Relaxed crystal structures

SnGe2As3 (C2/m), relaxed in r2SCAN+rVV10:
{"group": "C2/m", "cell": {"a": 16.447, "b": 3.865, "c": 9.736, "beta": 103.03}, "sites": [["Sn", "4i", 0.2476, 0, 0.2867], ["Ge", "4i", 0.1251, 0, 0.4213], ["Ge", "4i", 0.4326, 0, 0.9137], ["As", "4i", 0.15, 0, 0.0319], ["As", "4i", 0.1432, 0, 0.6786], ["As", "4i", 0.4645, 0, 0.6754]]}
